Relaxed structures: P63mc ZnS(10-10) [4H polytype] on I41/amd CaCrO4(100)

2 cells of ZnS(10-10) on 2 of CaCrO4(100), with [1-210] along [010]; the film is strained by +0.7% and −4.9% in the plane and +2.0% along its normal. The learned potential PET-MAD placed the film on the substrate, for up to three pairs of terminations. DFT then relaxed up to 6 Å on each side of the interface, with the rest of the substrate held and the rest of the film rigid, and the same atoms of each slab alone.

The interface (20 Ca, 20 Cr, 80 O, 48 S and 48 Zn atoms), relaxed in r2SCAN+rVV10:
216
Lattice="0 7.2173 0 -12.5123 0 0 0 0 51.2" pbc="T T F"
O -9.941 3.602 6.619
O -3.684 3.602 6.619
O -10.39 7.202 6.619
O -4.134 7.202 6.619
O -8.338 1.289 7.793
O -2.082 1.289 7.793
O -11.992 2.297 7.796
O -5.735 2.297 7.796
Cr -10.974 3.598 7.849
Cr -4.718 3.598 7.849
O -11.995 4.896 7.806
O -5.739 4.896 7.806
O -8.335 5.907 7.809
O -2.079 5.907 7.809
Cr -9.357 7.206 7.848
Cr -3.1 7.206 7.848
Ca -7.874 3.598 7.969
Ca -1.618 3.598 7.969
Ca -12.459 7.207 7.968
Ca -6.203 7.207 7.968
O -10.006 3.594 9.189
O -3.75 3.594 9.189
O -10.325 7.212 9.188
O -4.069 7.212 9.188
O -6.808 0.003 10.197
O -0.552 0.003 10.197
O -7.263 3.6 10.197
O -1.007 3.6 10.197
O -8.81 1.297 11.5
O -2.554 1.297 11.5
O -11.522 2.306 11.507
O -5.266 2.306 11.507
Ca -9.397 3.607 11.476
Cr -6.262 3.605 11.497
Ca -3.14 3.607 11.476
Cr -0.006 3.605 11.497
O -11.525 4.906 11.497
O -5.269 4.906 11.497
O -8.805 5.914 11.496
O -2.548 5.914 11.496
Ca -10.934 7.215 11.474
Cr -7.812 7.216 11.496
Ca -4.678 7.215 11.474
Cr -1.556 7.216 11.496
O -6.811 0 12.79
O -0.554 0 12.79
O -7.266 3.609 12.79
O -1.01 3.609 12.79
O -10.394 0 13.78
O -4.138 0 13.78
O -9.939 3.609 13.78
O -3.683 3.609 13.78
Cr -9.384 0 15.089
Ca -6.256 0 15.089
Cr -3.128 0 15.089
Ca 0 0 15.089
O -8.375 1.309 15.089
O -2.119 1.309 15.089
O -11.958 2.299 15.089
O -5.702 2.299 15.089
Cr -10.948 3.609 15.089
Ca -7.82 3.609 15.089
Cr -4.692 3.609 15.089
Ca -1.564 3.609 15.089
O -11.958 4.918 15.089
O -5.702 4.918 15.089
O -8.375 5.908 15.089
O -2.119 5.908 15.089
O -10.394 0 16.399
O -4.138 0 16.399
O -9.939 3.609 16.399
O -3.683 3.609 16.399
O -6.811 0 17.389
O -0.554 0 17.389
O -7.266 3.609 17.389
O -1.01 3.609 17.389
Ca -10.949 0.003 18.697
Cr -7.824 0.003 18.676
Ca -4.685 0.002 18.685
Cr -1.552 0.003 18.688
O -8.82 1.304 18.666
O -2.547 1.304 18.684
O -11.519 2.313 18.695
O -5.265 2.31 18.675
Ca -9.391 3.611 18.669
Cr -6.258 3.611 18.678
Ca -3.131 3.612 18.72
Cr -0.011 3.611 18.69
O -11.52 4.91 18.691
O -5.266 4.912 18.671
O -8.821 5.919 18.671
O -2.549 5.92 18.689
O -6.842 0.005 19.99
O -0.536 0.005 19.979
O -7.265 3.613 19.977
O -1.005 3.613 19.992
O -4.139 0.016 20.94
O -10.278 0.013 20.996
O -9.912 3.621 20.974
O -3.768 3.622 20.994
Ca -6.154 0.018 22.218
O -11.946 2.32 22.207
Cr -10.969 3.625 22.225
Ca -7.814 3.627 22.202
O -11.949 4.928 22.197
Cr -9.34 0.016 22.333
Cr -3.124 0.018 22.251
Ca -0.058 0.012 22.275
O -2.111 1.323 22.25
Cr -4.742 3.626 22.325
Ca -1.643 3.626 22.325
O -2.113 5.929 22.256
O -8.34 1.317 22.4
O -5.78 2.328 22.375
O -5.779 4.926 22.368
O -8.337 5.935 22.404
O -4.126 0.022 23.504
O -10.4 0.017 23.59
O -10.007 3.631 23.584
O -3.74 3.629 23.567
S -0.693 0.032 25.119
S -0.682 3.64 25.086
Zn -10.98 3.637 25.375
Zn -11.022 0.029 25.51
Zn -1.569 1.848 26.245
Zn -1.569 5.433 26.247
S -3.837 1.836 26.261
S -3.837 5.445 26.26
S -10.026 1.847 26.455
S -10.026 5.427 26.455
Zn -7.878 1.831 27
Zn -7.878 5.444 27
Zn -4.266 0.032 27.511
Zn -4.274 3.641 27.509
S -6.763 0.029 27.641
S -6.764 3.638 27.638
S -0.669 1.84 28.508
S -0.669 5.444 28.508
Zn -10.914 1.843 28.663
Zn -10.914 5.44 28.663
Zn -1.405 0.033 29.745
Zn -1.408 3.642 29.748
S -9.989 0.033 29.768
Zn -7.669 0.028 29.818
S -3.719 0.039 29.775
S -9.984 3.641 29.775
Zn -7.664 3.636 29.816
S -3.721 3.647 29.774
Zn -4.521 1.845 30.931
Zn -4.521 5.453 30.931
S -6.843 1.832 30.952
S -6.843 5.441 30.952
S -0.586 0.029 31.939
S -0.586 3.638 31.939
Zn -10.778 0.039 31.96
Zn -10.778 3.648 31.96
S -9.967 1.843 33.136
Zn -7.653 1.829 33.124
S -3.711 1.844 33.108
Zn -1.396 1.83 33.118
Zn -7.653 5.437 33.124
Zn -1.396 5.439 33.118
S -9.967 5.452 33.136
S -3.711 5.452 33.108
S -6.843 0.028 34.304
Zn -4.521 0.04 34.284
S -6.843 3.636 34.304
Zn -4.521 3.649 34.284
Zn -10.778 1.844 35.312
S -0.586 1.833 35.291
S -0.586 5.442 35.291
Zn -10.778 5.452 35.312
S -9.967 0.039 36.488
Zn -7.653 0.025 36.477
S -3.711 0.039 36.461
Zn -1.396 0.026 36.47
S -9.967 3.647 36.488
Zn -7.653 3.633 36.477
S -3.711 3.648 36.461
Zn -1.396 3.635 36.47
Zn -4.521 1.845 37.636
Zn -4.521 5.453 37.636
S -6.843 1.832 37.657
S -6.843 5.441 37.657
S -0.586 0.029 38.644
S -0.586 3.638 38.644
Zn -10.778 0.039 38.665
Zn -10.778 3.648 38.665
S -9.976 1.842 39.824
Zn -7.656 1.835 39.842
S -3.735 1.838 39.831
Zn -1.419 1.834 39.764
Zn -7.656 5.444 39.842
S -3.735 5.447 39.831
Zn -1.419 5.442 39.764
S -9.976 5.451 39.824
Zn -4.662 0.034 40.923
Zn -4.662 3.643 40.923
S -6.935 0.031 41.095
S -6.935 3.64 41.095
S -0.53 1.838 41.94
S -0.53 5.446 41.94
Zn -10.531 1.835 42.08
Zn -10.531 5.443 42.08
Zn -1.625 0.033 42.587
Zn -1.625 3.642 42.587
S -3.775 0.034 43.185
S -3.775 3.643 43.185
S -10.124 0.03 43.323
S -10.124 3.638 43.323
Zn -7.858 0.026 43.405
Zn -7.858 3.635 43.405
Zn -5.006 1.839 43.812
Zn -5.006 5.448 43.812
S -7.016 1.831 44.558
S -7.016 5.439 44.558

The strained slab of P63mc ZnS(10-10) [4H polytype] alone (48 S and 48 Zn atoms), relaxed in r2SCAN+rVV10:
96
Lattice="0 7.2173 0 -12.5123 0 0 0 0 33.6" pbc="T T F"
S -0.748 0.036 7.019
S -0.748 3.645 7.019
Zn -11.255 0.039 7.789
Zn -11.255 3.648 7.789
Zn -1.593 1.841 8.171
Zn -1.593 5.449 8.17
S -3.859 1.843 8.262
S -3.859 5.451 8.262
S -10.027 1.843 8.416
S -10.027 5.452 8.416
Zn -7.872 1.841 8.995
Zn -7.872 5.45 8.995
Zn -4.261 0.038 9.513
Zn -4.261 3.647 9.513
S -6.775 0.037 9.647
S -6.775 3.645 9.647
S -0.662 1.843 10.495
S -0.662 5.452 10.495
Zn -10.912 1.845 10.686
Zn -10.912 5.453 10.686
Zn -1.391 0.039 11.742
Zn -1.391 3.648 11.742
S -9.975 0.04 11.771
Zn -7.652 0.035 11.821
S -3.708 0.046 11.777
S -9.975 3.649 11.771
Zn -7.652 3.644 11.821
S -3.708 3.654 11.777
Zn -4.511 1.852 12.933
Zn -4.511 5.46 12.933
S -6.832 1.839 12.953
S -6.832 5.448 12.953
S -0.576 0.036 13.94
S -0.576 3.645 13.94
Zn -10.767 0.046 13.962
Zn -10.767 3.655 13.962
Zn -7.642 1.836 15.126
Zn -1.385 1.837 15.12
S -9.957 1.85 15.137
S -3.701 1.851 15.11
Zn -7.642 5.444 15.126
Zn -1.385 5.446 15.12
S -9.957 5.459 15.137
S -3.701 5.459 15.11
S -6.832 0.035 16.306
Zn -4.511 0.047 16.285
S -6.832 3.644 16.306
Zn -4.511 3.656 16.285
S -0.576 1.841 17.293
Zn -10.767 1.851 17.314
S -0.576 5.449 17.293
Zn -10.767 5.459 17.314
S -9.957 0.046 18.49
Zn -7.642 0.032 18.478
S -3.701 0.046 18.462
Zn -1.385 0.033 18.472
Zn -7.642 3.64 18.478
Zn -1.385 3.642 18.472
S -9.957 3.654 18.49
S -3.701 3.655 18.462
Zn -4.511 1.852 19.638
Zn -4.511 5.46 19.638
S -6.832 1.839 19.658
S -6.832 5.448 19.658
S -0.576 0.036 20.645
S -0.576 3.645 20.645
Zn -10.767 0.046 20.666
Zn -10.767 3.655 20.666
S -9.966 1.849 21.826
Zn -7.646 1.842 21.844
S -3.725 1.845 21.833
Zn -1.409 1.841 21.765
Zn -1.409 5.449 21.765
S -9.966 5.458 21.826
Zn -7.646 5.451 21.844
S -3.725 5.454 21.833
Zn -4.652 0.042 22.925
Zn -4.652 3.65 22.925
S -6.925 0.038 23.096
S -6.925 3.647 23.096
S -0.52 1.845 23.942
S -0.52 5.453 23.942
Zn -10.521 1.842 24.081
Zn -10.521 5.45 24.081
Zn -1.614 0.04 24.589
Zn -1.614 3.649 24.589
S -3.765 0.041 25.187
S -3.765 3.65 25.187
S -10.114 0.037 25.325
S -10.114 3.645 25.325
Zn -7.847 0.033 25.407
Zn -7.847 3.642 25.407
Zn -4.995 1.846 25.813
Zn -4.995 5.455 25.813
S -7.005 1.838 26.56
S -7.005 5.446 26.56
